Relaxed structures: AgIn2 with Fe on 2 of 8 Ag sites

The cell and atoms relaxed within their starting symmetry. The learned potential PET-MAD chose the sites of any additives.

The crystal (Ag6Fe2In16), relaxed in r2SCAN:
{"group": "I4/m", "cell": {"a": 9.72, "c": 11.026}, "sites": [["Ag", "4e", 0, 0, 0.13], ["Ag", "8g", 0, 0.5, 0.125], ["Fe", "4e", 0, 0, 0.3894], ["In", "8h", 0.0902, 0.242, 0.5], ["In", "8h", 0.0959, 0.2479, 0], ["In", "16i", 0.0921, 0.7564, 0.2582]]}
